Relaxed structures: Fm-3m Ag(100) on Fd-3m MgRh2O4(100)

4 cells of Ag(100) on 1 of MgRh2O4(100), with [01-1] along [011]; the film is strained by +4.4% and +4.4% in the plane and −6.3% along its normal. The learned potential PET-MAD placed the film on the substrate, for up to three pairs of terminations. DFT then relaxed up to 6 Å on each side of the interface, with the rest of the substrate held and the rest of the film rigid, and the same atoms of each slab alone.

The interface (Ag24Mg11O44Rh22), relaxed in r2SCAN+rVV10:
101
Lattice="6.029 0 0 0 6.029 0 0 0 48" pbc="T T F"
O 4.646 0.403 6.583
Rh 3.31 1.569 6.999
O 1.822 2.651 7.094
Mg 5.857 5.991 7.977
O 3.011 1.567 8.99
Rh 4.463 2.939 9.004
Rh 1.51 2.958 8.966
O 5.999 4.333 9.019
O 6.012 1.563 9.083
O 2.999 4.285 9.062
Mg 2.999 5.911 10.086
Rh 6.028 1.499 11.119
O 1.368 3.013 11.067
O 4.668 3.011 11.055
Rh 6.025 4.514 11.105
O 1.373 6.025 11.202
O 4.634 6.024 11.199
Mg 3.006 3.018 12.169
Rh 1.507 0 13.243
Rh 4.522 0 13.243
O 0 1.392 13.162
O 0 4.637 13.162
O 3.015 1.392 13.325
O 3.015 4.637 13.325
Mg 0 3.015 14.309
O 1.623 0 15.293
O 4.407 0 15.293
Rh 3.015 1.507 15.375
Rh 3.015 4.522 15.375
O 1.623 3.015 15.456
O 4.407 3.015 15.456
Mg 0 0 16.441
O 3.015 1.623 17.425
O 3.015 4.407 17.425
Rh 1.507 3.015 17.506
Rh 4.522 3.015 17.506
O 0 1.623 17.588
O 0 4.407 17.588
Mg 3.015 0 18.572
Rh 0 1.507 19.638
O 1.392 3.015 19.557
O 4.637 3.015 19.557
Rh 0 4.522 19.638
O 1.392 0 19.72
O 4.637 0 19.72
Mg 3.015 3.015 20.704
O 0 1.392 21.688
O 0 4.637 21.688
Rh 1.507 0 21.77
Rh 4.522 0 21.77
O 3.015 1.392 21.851
O 3.015 4.637 21.851
Mg 0 3.015 22.835
O 1.623 0 23.82
O 4.407 0 23.82
Rh 3.015 1.507 23.901
Rh 3.015 4.522 23.901
O 1.623 3.015 23.983
O 4.407 3.015 23.983
Mg 6.026 6.026 24.983
O 3.015 1.626 25.945
O 3.013 4.385 25.942
Rh 1.507 3.011 26.031
Rh 4.526 3.011 26.038
O 6.025 1.647 26.131
O 0 4.384 26.089
Mg 3.098 6.024 27.065
O 1.42 3.001 28.064
O 4.689 3.006 28.097
O 4.743 5.98 28.083
Rh 0.045 1.431 28.178
Rh 0.027 4.516 28.163
O 1.422 6.01 28.159
Mg 3.035 2.978 29.133
O 0.248 4.664 30.083
Rh 1.489 0.214 30.173
O 3.006 1.53 30.351
Ag 5.131 1.387 31.373
Ag 4.845 4.48 31.734
Ag 2.023 4.552 32.085
Ag 1.91 1.774 32.239
Ag 0.347 0.115 33.736
Ag 3.56 0.118 33.768
Ag 0.305 3.159 33.863
Ag 3.562 3.164 33.89
Ag 1.942 1.622 35.661
Ag 1.931 4.673 35.697
Ag 4.954 1.611 35.772
Ag 4.968 4.685 35.783
Ag 0.435 0.134 37.647
Ag 3.449 0.134 37.647
Ag 0.435 3.148 37.647
Ag 3.449 3.148 37.647
Ag 1.94 1.64 39.57
Ag 4.955 1.64 39.57
Ag 1.94 4.655 39.57
Ag 4.955 4.655 39.57
Ag 0.431 0.135 41.439
Ag 3.445 0.135 41.439
Ag 0.431 3.149 41.439
Ag 3.445 3.149 41.439

The strained slab of Fm-3m Ag(100) alone (Ag24), relaxed in r2SCAN+rVV10:
24
Lattice="6.029 0 0 0 6.029 0 0 0 23.04" pbc="T T F"
Ag 1.933 1.646 6.778
Ag 4.948 1.646 6.778
Ag 1.933 4.661 6.778
Ag 4.948 4.661 6.778
Ag 0.428 0.138 8.647
Ag 3.443 0.138 8.647
Ag 0.428 3.152 8.647
Ag 3.443 3.152 8.647
Ag 1.936 1.644 10.569
Ag 4.951 1.644 10.569
Ag 1.936 4.659 10.569
Ag 4.951 4.659 10.569
Ag 0.429 0.137 12.47
Ag 3.444 0.137 12.47
Ag 0.429 3.152 12.47
Ag 3.444 3.152 12.47
Ag 1.935 1.643 14.394
Ag 4.949 1.643 14.394
Ag 1.935 4.658 14.394
Ag 4.949 4.658 14.394
Ag 0.425 0.138 16.262
Ag 3.44 0.138 16.262
Ag 0.425 3.152 16.262
Ag 3.44 3.152 16.262

The interface (Ag24Mg11O44Rh22), relaxed in r2SCAN+rVV10:
101
Lattice="6.029 0 0 0 6.029 0 0 0 48" pbc="T T F"
O 1.213 0.339 6.674
O 4.456 1.802 7.34
Rh 2.657 1.122 7.386
Mg 5.794 0.157 7.958
Rh 1.586 2.942 9.135
Rh 4.557 2.853 9.088
O 3.095 4.239 9.077
O 0.013 4.351 9.085
O 0.091 1.558 9.291
O 3.018 1.564 9.28
Mg 2.998 5.821 10.206
O 1.377 3.05 11.173
O 4.663 3.058 11.157
Rh 0.003 4.541 11.206
O 1.392 0.005 11.348
O 4.65 0.009 11.329
Rh 0.015 1.52 11.274
Mg 3.034 3.009 12.299
O 0 1.392 13.299
O 0 4.637 13.299
Rh 1.507 0 13.381
Rh 4.522 0 13.381
O 3.015 1.392 13.462
O 3.015 4.637 13.462
Mg 0 3.015 14.447
O 1.623 0 15.431
O 4.407 0 15.431
Rh 3.015 1.507 15.512
Rh 3.015 4.522 15.512
O 1.623 3.015 15.594
O 4.407 3.015 15.594
Mg 0 0 16.578
O 3.015 1.623 17.562
Rh 1.507 3.015 17.644
Rh 4.522 3.015 17.644
O 3.015 4.407 17.562
O 0 1.623 17.725
O 0 4.407 17.725
Mg 3.015 0 18.71
O 1.392 3.015 19.694
O 4.637 3.015 19.694
Rh 0 1.507 19.776
Rh 0 4.522 19.776
O 1.392 0 19.857
O 4.637 0 19.857
Mg 3.015 3.015 20.841
O 0 1.392 21.826
O 0 4.637 21.826
Rh 1.507 0 21.907
Rh 4.522 0 21.907
O 3.015 1.392 21.989
O 3.015 4.637 21.989
Mg 0 3.015 22.973
O 1.623 0 23.957
O 4.407 0 23.957
Rh 3.015 1.507 24.039
Rh 3.015 4.522 24.039
O 1.623 3.015 24.12
O 4.407 3.015 24.12
Mg 6.028 6.028 25.111
O 3.014 1.638 26.082
O 3.014 4.388 26.082
O 6.027 1.651 26.222
Rh 1.501 3.013 26.174
Rh 4.527 3.013 26.182
O 6.027 4.375 26.222
Mg 3.1 6.027 27.173
O 1.312 6.027 28.14
O 1.377 3.012 28.204
O 4.655 3.012 28.241
O 4.696 6.026 28.248
Rh 6.016 1.471 28.333
Rh 6.016 4.553 28.333
Mg 2.986 3.011 29.319
Rh 1.698 6.025 30.005
O 3.039 1.424 30.435
O 3.039 4.598 30.435
Ag 5.194 1.415 31.069
Ag 5.192 4.612 31.067
Ag 1.673 4.397 32.148
Ag 1.676 1.611 32.153
Ag 0.025 6.018 33.637
Ag 5.999 3.004 33.709
Ag 3.292 6.016 33.72
Ag 3.291 3.006 33.83
Ag 1.637 1.481 35.553
Ag 1.636 4.525 35.555
Ag 4.69 1.473 35.682
Ag 4.69 4.534 35.683
Ag 0.153 3.003 37.538
Ag 3.167 3.003 37.538
Ag 0.153 6.018 37.538
Ag 3.167 6.018 37.538
Ag 1.658 1.495 39.462
Ag 4.673 1.495 39.462
Ag 1.658 4.51 39.462
Ag 4.673 4.51 39.462
Ag 0.149 3.004 41.331
Ag 3.163 3.004 41.331
Ag 0.149 6.018 41.331
Ag 3.163 6.018 41.331
